Relaxed structures: Fm-3m Pt(100) on Pnma SrZrO3(101)

9 cells of Pt(100) on 1 of SrZrO3(101), with [01-1] along [010]; the film is strained by −1.7% and −1.7% in the plane and +2.7% along its normal. The learned potential PET-MAD placed the film on the substrate, for up to three pairs of terminations. DFT then relaxed up to 6 Å on each side of the interface, with the rest of the substrate held and the rest of the film rigid, and the same atoms of each slab alone.

The interface (60 O, 54 Pt, 20 Sr and 20 Zr atoms), relaxed in r2SCAN+rVV10:
154
Lattice="8.203 0 0 0 8.208 0 0 0 44.8" pbc="T T F"
Sr 2.051 1.557 7.022
O 4.453 4.135 6.977
O 7.848 4.135 6.976
Sr 2.055 6.104 7.049
O 0.373 7.87 6.952
O 3.73 7.867 6.952
Sr 6.156 2.248 7.15
Sr 6.151 6.005 7.194
O 6.153 0.186 8.567
O 0.395 1.924 8.767
O 3.704 1.923 8.766
O 2.05 4.441 8.822
Zr 0.016 3.983 8.979
Zr 4.086 3.981 8.98
Zr 4.129 8.081 8.961
Zr 8.176 8.08 8.961
O 6.152 3.54 9.245
O 4.501 6.032 9.233
O 7.802 6.033 9.232
O 2.051 7.771 9.31
Sr 2.05 1.841 10.919
Sr 2.051 5.9 10.997
O 4.419 0.168 11.059
O 7.887 0.168 11.059
O 0.321 3.709 11.077
O 3.78 3.709 11.077
Sr 6.152 2.035 11.226
Sr 6.152 6.192 11.179
O 6.152 4.231 12.736
O 0.313 6.062 12.802
O 3.789 6.062 12.802
O 2.051 0.279 12.887
Zr 0 4.011 13.11
Zr 4.102 4.011 13.11
Zr 0 8.115 13.11
Zr 4.102 8.115 13.11
O 6.152 7.742 13.333
O 4.414 1.96 13.419
O 7.89 1.96 13.419
O 2.051 3.791 13.484
Sr 2.051 5.977 15.012
Sr 2.051 1.823 15.062
O 4.414 4.335 15.161
O 7.89 4.335 15.161
O 0.313 7.822 15.163
O 3.789 7.822 15.163
Sr 6.152 2.126 15.262
Sr 6.152 6.18 15.313
O 6.152 0.158 16.84
O 0.313 1.989 16.906
O 3.789 1.989 16.906
O 2.051 4.414 16.991
Zr 0 4.042 17.214
Zr 4.102 4.042 17.214
Zr 0 8.146 17.214
Zr 4.102 8.146 17.214
O 6.152 3.67 17.437
O 4.414 6.095 17.523
O 7.89 6.095 17.523
O 2.051 7.926 17.588
Sr 2.051 1.904 19.116
Sr 2.051 5.958 19.166
O 4.414 0.262 19.265
O 7.89 0.262 19.265
O 0.313 3.749 19.267
O 3.789 3.749 19.267
Sr 6.152 2.107 19.417
Sr 6.152 6.261 19.366
O 6.152 4.293 20.944
O 0.304 6.127 20.989
O 3.79 6.125 21.013
O 2.041 0.325 21.076
Zr 0.001 4.079 21.307
Zr 4.103 4.074 21.311
Zr 4.094 8.185 21.312
Zr 8.195 8.18 21.313
O 6.143 7.813 21.536
O 4.399 2.024 21.585
O 7.905 2.026 21.599
O 2.055 3.869 21.674
Sr 2.05 6.036 23.174
Sr 2.029 1.906 23.273
Sr 6.147 2.242 23.439
O 4.496 4.399 23.372
O 7.889 4.45 23.362
O 0.317 7.831 23.381
O 3.693 7.877 23.37
Sr 6.154 6.227 23.52
O 6.098 0.16 24.827
O 0.086 2.065 24.818
O 3.971 2.059 24.821
O 2.069 4.227 24.845
Zr 4.118 0.097 25.337
Zr 8.102 0.103 25.344
Zr 4.029 4.029 25.359
Zr 0.099 4.064 25.354
O 6.198 3.747 25.634
O 4.257 6.156 25.574
O 7.798 6.155 25.64
O 1.983 0.077 25.702
Pt 6.794 3.298 27.615
Pt 4.365 6.12 27.643
Pt 7.115 6.163 27.628
Pt 1.678 0.66 27.681
Pt 7.077 0.635 27.922
Pt 1.431 3.378 27.873
Pt 4.369 0.653 28.028
Pt 4.141 3.335 28.015
Pt 1.634 6.055 27.971
Pt 0.172 2.004 29.815
Pt 0.097 4.714 29.834
Pt 5.644 4.754 29.794
Pt 5.726 7.373 29.828
Pt 2.841 1.928 29.929
Pt 5.695 2.039 29.936
Pt 2.899 4.721 29.942
Pt 2.978 7.421 29.893
Pt 0.246 7.465 29.855
Pt 1.555 0.598 31.922
Pt 4.32 0.593 31.887
Pt 7.039 0.599 31.873
Pt 1.515 3.342 31.899
Pt 4.263 3.34 31.904
Pt 7.004 3.358 31.907
Pt 1.544 6.076 31.894
Pt 4.307 6.073 31.921
Pt 7.028 6.081 31.883
Pt 0.183 1.972 33.911
Pt 2.917 1.972 33.911
Pt 5.652 1.972 33.911
Pt 0.183 4.708 33.911
Pt 2.917 4.708 33.911
Pt 5.652 4.708 33.911
Pt 0.183 7.444 33.911
Pt 2.917 7.444 33.911
Pt 5.652 7.444 33.911
Pt 1.549 0.603 35.923
Pt 4.284 0.603 35.923
Pt 7.018 0.603 35.923
Pt 1.549 3.339 35.923
Pt 4.284 3.339 35.923
Pt 7.018 3.339 35.923
Pt 1.549 6.075 35.923
Pt 4.284 6.075 35.923
Pt 7.018 6.075 35.923
Pt 0.183 1.974 37.885
Pt 2.917 1.974 37.885
Pt 5.651 1.974 37.885
Pt 0.183 4.71 37.885
Pt 2.917 4.71 37.885
Pt 5.651 4.71 37.885
Pt 0.183 7.446 37.885
Pt 2.917 7.446 37.885
Pt 5.651 7.446 37.885

The slab of Pnma SrZrO3(101) alone (60 O, 20 Sr and 20 Zr atoms), relaxed in r2SCAN+rVV10:
100
Lattice="8.203 0 0 0 8.208 0 0 0 32" pbc="T T F"
O 4.453 4.135 6.644
O 7.848 4.135 6.644
O 0.373 7.87 6.62
O 3.73 7.867 6.62
Sr 2.051 1.557 6.689
Sr 2.055 6.104 6.716
Sr 6.156 2.248 6.817
Sr 6.151 6.005 6.862
O 6.153 0.186 8.234
O 0.395 1.924 8.434
O 3.704 1.923 8.434
O 2.05 4.441 8.49
Zr 0.016 3.983 8.647
Zr 4.086 3.981 8.648
Zr 4.129 8.081 8.628
Zr 8.176 8.08 8.628
O 6.152 3.54 8.912
O 4.501 6.032 8.901
O 7.802 6.033 8.9
O 2.051 7.771 8.977
Sr 2.05 1.841 10.586
O 4.419 0.168 10.726
O 7.887 0.168 10.727
O 0.321 3.709 10.744
O 3.78 3.709 10.745
Sr 2.051 5.9 10.665
Sr 6.152 6.192 10.846
Sr 6.152 2.035 10.893
O 6.152 4.231 12.403
O 0.313 6.062 12.469
O 3.789 6.062 12.469
O 2.051 0.279 12.555
Zr 0 4.011 12.778
Zr 4.102 4.011 12.778
Zr 0 8.115 12.778
Zr 4.102 8.115 12.778
O 6.152 7.742 13
O 4.414 1.96 13.086
O 7.89 1.96 13.086
O 2.051 3.791 13.152
Sr 2.051 1.823 14.729
Sr 2.051 5.977 14.679
O 4.414 4.335 14.828
O 7.89 4.335 14.828
O 0.313 7.822 14.831
O 3.789 7.822 14.831
Sr 6.152 2.126 14.93
Sr 6.152 6.18 14.98
O 6.152 0.158 16.507
O 0.313 1.989 16.573
O 3.789 1.989 16.573
O 2.051 4.414 16.659
Zr 0 4.042 16.881
Zr 4.102 4.042 16.881
Zr 0 8.146 16.881
Zr 4.102 8.146 16.881
O 6.152 3.67 17.104
O 4.414 6.095 17.19
O 7.89 6.095 17.19
O 2.051 7.926 17.256
Sr 2.051 1.904 18.783
Sr 2.051 5.958 18.833
O 4.414 0.262 18.932
O 7.89 0.262 18.932
O 0.313 3.749 18.934
O 3.789 3.749 18.934
Sr 6.152 6.261 19.033
Sr 6.152 2.107 19.084
O 6.152 4.293 20.611
O 2.051 0.341 20.739
O 0.31 6.124 20.677
O 3.792 6.124 20.678
Zr 0.002 4.058 20.965
Zr 4.1 4.058 20.965
Zr 0.007 8.185 20.972
Zr 4.094 8.185 20.971
O 6.152 7.803 21.238
O 4.432 2.02 21.273
O 7.873 2.02 21.274
O 2.051 3.848 21.364
O 4.39 4.403 23.019
O 7.915 4.404 23.019
Sr 2.051 5.991 22.976
O 0.344 7.915 23.042
O 3.757 7.916 23.042
Sr 2.051 1.963 23.107
Sr 6.152 2.079 23.233
Sr 6.152 6.22 23.262
O 0.06 2.038 24.73
O 4.041 2.038 24.729
O 2.051 4.123 24.725
O 6.152 0.058 24.792
Zr 4.126 4.117 24.963
Zr 8.179 4.117 24.963
Zr 0.066 8.165 24.994
Zr 4.037 8.165 24.994
O 6.152 3.933 25.204
O 4.188 6.141 25.229
O 8.116 6.141 25.233
O 2.051 0.039 25.406

The strained slab of Fm-3m Pt(100) alone (54 Pt atoms), relaxed in r2SCAN+rVV10:
54
Lattice="8.203 0 0 0 8.208 0 0 0 23.04" pbc="T T F"
Pt 1.544 0.586 6.527
Pt 4.278 0.585 6.527
Pt 7.012 0.585 6.527
Pt 1.544 3.322 6.527
Pt 4.278 3.322 6.527
Pt 7.013 3.322 6.527
Pt 1.543 6.058 6.527
Pt 4.278 6.058 6.527
Pt 7.012 6.058 6.527
Pt 0.177 1.954 8.508
Pt 2.912 1.954 8.508
Pt 5.646 1.953 8.508
Pt 0.177 4.689 8.509
Pt 2.912 4.689 8.508
Pt 5.646 4.689 8.508
Pt 0.177 7.426 8.509
Pt 2.911 7.426 8.509
Pt 5.646 7.425 8.509
Pt 1.545 0.584 10.513
Pt 4.279 0.584 10.513
Pt 7.013 0.584 10.513
Pt 1.545 3.32 10.513
Pt 4.279 3.32 10.513
Pt 7.013 3.32 10.513
Pt 1.544 6.056 10.513
Pt 4.279 6.056 10.513
Pt 7.013 6.056 10.513
Pt 0.178 1.95 12.523
Pt 2.912 1.95 12.523
Pt 5.647 1.95 12.523
Pt 0.178 4.686 12.523
Pt 2.912 4.686 12.523
Pt 5.647 4.686 12.523
Pt 0.178 7.422 12.523
Pt 2.912 7.422 12.523
Pt 5.647 7.422 12.523
Pt 1.544 0.581 14.535
Pt 4.279 0.581 14.535
Pt 7.013 0.581 14.535
Pt 1.544 3.317 14.535
Pt 4.279 3.317 14.535
Pt 7.013 3.317 14.535
Pt 1.544 6.053 14.535
Pt 4.279 6.053 14.535
Pt 7.013 6.053 14.535
Pt 0.178 1.952 16.497
Pt 2.912 1.952 16.497
Pt 5.646 1.952 16.497
Pt 0.178 4.688 16.497
Pt 2.912 4.688 16.497
Pt 5.646 4.688 16.497
Pt 0.178 7.424 16.497
Pt 2.912 7.424 16.497
Pt 5.646 7.424 16.497

The interface (60 O, 54 Pt, 20 Sr and 20 Zr atoms), relaxed in r2SCAN+rVV10:
154
Lattice="8.203 0 0 0 8.208 0 0 0 44.8" pbc="T T F"
O 6.154 3.922 6.781
O 0.106 6.015 6.931
O 4.003 6.015 6.931
O 2.052 0.025 6.982
Zr 4.168 3.995 7.176
Zr 8.138 3.996 7.176
Zr 0.025 8.034 7.208
Zr 4.075 8.034 7.206
O 4.171 1.909 7.439
O 8.139 1.91 7.442
O 2.054 3.882 7.373
O 6.154 8.02 7.431
Sr 2.05 1.871 8.934
Sr 2.05 5.934 8.908
Sr 6.152 1.986 9.063
O 4.437 4.248 9.129
O 7.872 4.251 9.13
Sr 6.151 6.165 9.204
O 0.28 7.743 9.155
O 3.824 7.745 9.155
O 6.153 0.105 10.801
O 0.333 1.929 10.892
O 3.768 1.929 10.892
O 2.051 4.365 10.934
Zr 4.108 3.972 11.195
Zr 8.196 3.973 11.195
Zr 4.102 8.098 11.203
Zr 8.201 8.098 11.203
O 6.152 3.607 11.407
O 4.414 6.033 11.493
O 7.89 6.033 11.493
O 2.051 7.864 11.558
Sr 2.051 1.842 13.085
Sr 2.051 5.896 13.136
O 4.414 0.2 13.235
O 7.89 0.2 13.235
O 0.313 3.687 13.237
O 3.789 3.687 13.237
Sr 6.152 6.199 13.336
Sr 6.152 2.045 13.386
O 6.152 4.231 14.914
O 0.313 6.062 14.979
O 3.789 6.062 14.979
O 2.051 0.279 15.065
Zr 0 4.011 15.288
Zr 4.102 4.011 15.288
Zr 0 8.115 15.288
Zr 4.102 8.115 15.288
O 6.152 7.742 15.511
O 4.414 1.96 15.596
O 7.89 1.96 15.596
O 2.051 3.791 15.662
Sr 2.051 1.823 17.24
Sr 2.051 5.977 17.189
O 4.414 4.335 17.339
O 7.89 4.335 17.339
O 0.313 7.822 17.341
O 3.789 7.822 17.341
Sr 6.152 2.126 17.44
Sr 6.152 6.18 17.49
O 6.152 0.158 19.018
O 0.313 1.989 19.083
O 3.789 1.989 19.083
O 2.051 4.414 19.169
Zr 0 4.042 19.392
Zr 4.102 4.042 19.392
Zr 0 8.146 19.392
Zr 4.102 8.146 19.392
O 6.152 3.67 19.615
O 4.414 6.095 19.7
O 7.89 6.095 19.7
O 2.051 7.926 19.766
Sr 2.051 1.9 21.309
Sr 2.051 5.973 21.317
O 4.402 0.263 21.442
O 7.902 0.263 21.442
O 0.282 3.741 21.441
O 3.819 3.741 21.441
Sr 6.152 6.239 21.539
Sr 6.152 2.094 21.587
O 6.152 4.317 23.246
O 0.317 6.113 23.16
O 3.784 6.113 23.16
O 2.051 0.315 23.277
Zr 0.022 4.061 23.491
Zr 4.08 4.061 23.491
Zr 4.115 8.178 23.505
Zr 8.19 8.177 23.505
O 6.152 7.771 23.642
O 4.436 2.014 23.78
O 7.868 2.014 23.78
O 2.051 3.773 23.774
Sr 2.051 6.07 25.17
Sr 2.05 1.833 25.415
O 4.283 4.361 25.544
O 8.021 4.361 25.544
Sr 6.152 6.155 25.52
O 0.281 7.881 25.53
O 3.82 7.881 25.53
Sr 6.152 2.387 25.568
Pt 0.567 4.684 27.489
Pt 3.535 4.684 27.489
Pt 0.601 7.58 27.565
Pt 3.501 7.58 27.565
Pt 0.679 2.031 28.197
Pt 3.422 2.031 28.197
Pt 6.152 4.707 28.296
Pt 6.152 7.442 28.26
Pt 6.152 1.954 28.392
Pt 2.05 5.969 29.308
Pt 2.05 0.387 29.926
Pt 4.612 6.064 30.042
Pt 7.692 6.064 30.042
Pt 4.698 0.53 30.138
Pt 7.606 0.53 30.138
Pt 2.05 3.444 30.06
Pt 4.719 3.383 30.168
Pt 7.585 3.383 30.168
Pt 0.711 1.934 32.069
Pt 3.39 1.934 32.069
Pt 6.152 1.936 32.102
Pt 0.715 4.715 32.094
Pt 3.386 4.715 32.094
Pt 6.152 4.71 32.083
Pt 0.722 7.395 32.074
Pt 3.378 7.395 32.074
Pt 6.152 7.4 32.064
Pt 2.05 0.576 34.092
Pt 4.785 0.576 34.092
Pt 7.519 0.576 34.092
Pt 2.05 3.312 34.092
Pt 4.785 3.312 34.092
Pt 7.519 3.312 34.092
Pt 2.05 6.047 34.092
Pt 4.785 6.047 34.092
Pt 7.519 6.047 34.092
Pt 0.682 1.943 36.105
Pt 3.417 1.943 36.105
Pt 6.151 1.943 36.105
Pt 0.682 4.679 36.105
Pt 3.417 4.679 36.105
Pt 6.151 4.679 36.105
Pt 0.682 7.415 36.105
Pt 3.417 7.415 36.105
Pt 6.151 7.415 36.105
Pt 2.05 0.578 38.067
Pt 4.784 0.578 38.067
Pt 7.519 0.578 38.067
Pt 2.05 3.313 38.067
Pt 4.784 3.313 38.067
Pt 7.519 3.313 38.067
Pt 2.05 6.049 38.067
Pt 4.784 6.049 38.067
Pt 7.519 6.049 38.067

The slab of Pnma SrZrO3(101) alone (60 O, 20 Sr and 20 Zr atoms), relaxed in r2SCAN+rVV10:
100
Lattice="8.203 0 0 0 8.208 0 0 0 32" pbc="T T F"
O 6.154 3.922 6.616
O 2.052 0.025 6.817
O 0.106 6.015 6.766
O 4.003 6.015 6.766
Zr 4.168 3.995 7.011
Zr 8.138 3.996 7.011
Zr 0.025 8.034 7.043
Zr 4.075 8.034 7.042
O 2.054 3.882 7.208
O 4.171 1.909 7.274
O 8.139 1.91 7.277
O 6.154 8.02 7.266
Sr 2.05 5.934 8.743
Sr 2.05 1.871 8.77
Sr 6.152 1.986 8.898
O 4.437 4.248 8.964
O 7.872 4.251 8.965
Sr 6.151 6.165 9.039
O 0.28 7.743 8.99
O 3.824 7.745 8.99
O 6.153 0.105 10.636
O 0.333 1.929 10.727
O 3.768 1.929 10.727
O 2.051 4.365 10.769
Zr 4.108 3.972 11.031
Zr 8.196 3.973 11.031
Zr 4.102 8.098 11.038
Zr 8.201 8.098 11.038
O 6.152 3.607 11.242
O 4.414 6.033 11.328
O 7.89 6.033 11.328
O 2.051 7.864 11.393
Sr 2.051 1.842 12.921
Sr 2.051 5.896 12.971
O 4.414 0.2 13.07
O 7.89 0.2 13.07
O 0.313 3.687 13.072
O 3.789 3.687 13.072
Sr 6.152 2.045 13.222
Sr 6.152 6.199 13.171
O 6.152 4.231 14.749
O 0.313 6.062 14.815
O 3.789 6.062 14.815
O 2.051 0.279 14.9
Zr 0 4.011 15.123
Zr 4.102 4.011 15.123
Zr 0 8.115 15.123
Zr 4.102 8.115 15.123
O 6.152 7.742 15.346
O 4.414 1.96 15.432
O 7.89 1.96 15.432
O 2.051 3.791 15.497
Sr 2.051 5.977 17.024
Sr 2.051 1.823 17.075
O 4.414 4.335 17.174
O 7.89 4.335 17.174
O 0.313 7.822 17.176
O 3.789 7.822 17.176
Sr 6.152 2.126 17.275
Sr 6.152 6.18 17.326
O 6.152 0.158 18.853
O 0.313 1.989 18.918
O 3.789 1.989 18.918
O 2.051 4.414 19.004
Zr 0 4.042 19.227
Zr 4.102 4.042 19.227
Zr 0 8.146 19.227
Zr 4.102 8.146 19.227
O 6.152 3.67 19.45
O 4.414 6.095 19.535
O 7.89 6.095 19.535
O 2.051 7.926 19.601
Sr 2.05 1.914 21.108
Sr 2.051 5.965 21.16
O 4.423 0.232 21.269
O 7.881 0.233 21.268
O 0.315 3.779 21.285
O 3.788 3.778 21.285
Sr 6.152 6.255 21.337
Sr 6.152 2.103 21.416
O 6.152 4.386 23.036
O 2.05 0.394 23.084
O 0.399 6.119 23.113
O 3.702 6.118 23.113
Zr 0.025 4.068 23.375
Zr 4.076 4.068 23.376
Zr 4.116 8.17 23.356
Zr 8.189 8.171 23.356
O 6.152 7.716 23.518
O 4.496 2.02 23.569
O 7.806 2.021 23.566
O 2.05 3.759 23.768
Sr 2.049 6.142 25.135
Sr 2.053 1.699 25.178
Sr 6.153 2.376 25.315
Sr 6.152 6.043 25.276
O 4.475 4.273 25.386
O 7.83 4.273 25.385
O 0.356 8.023 25.358
O 3.744 8.02 25.358
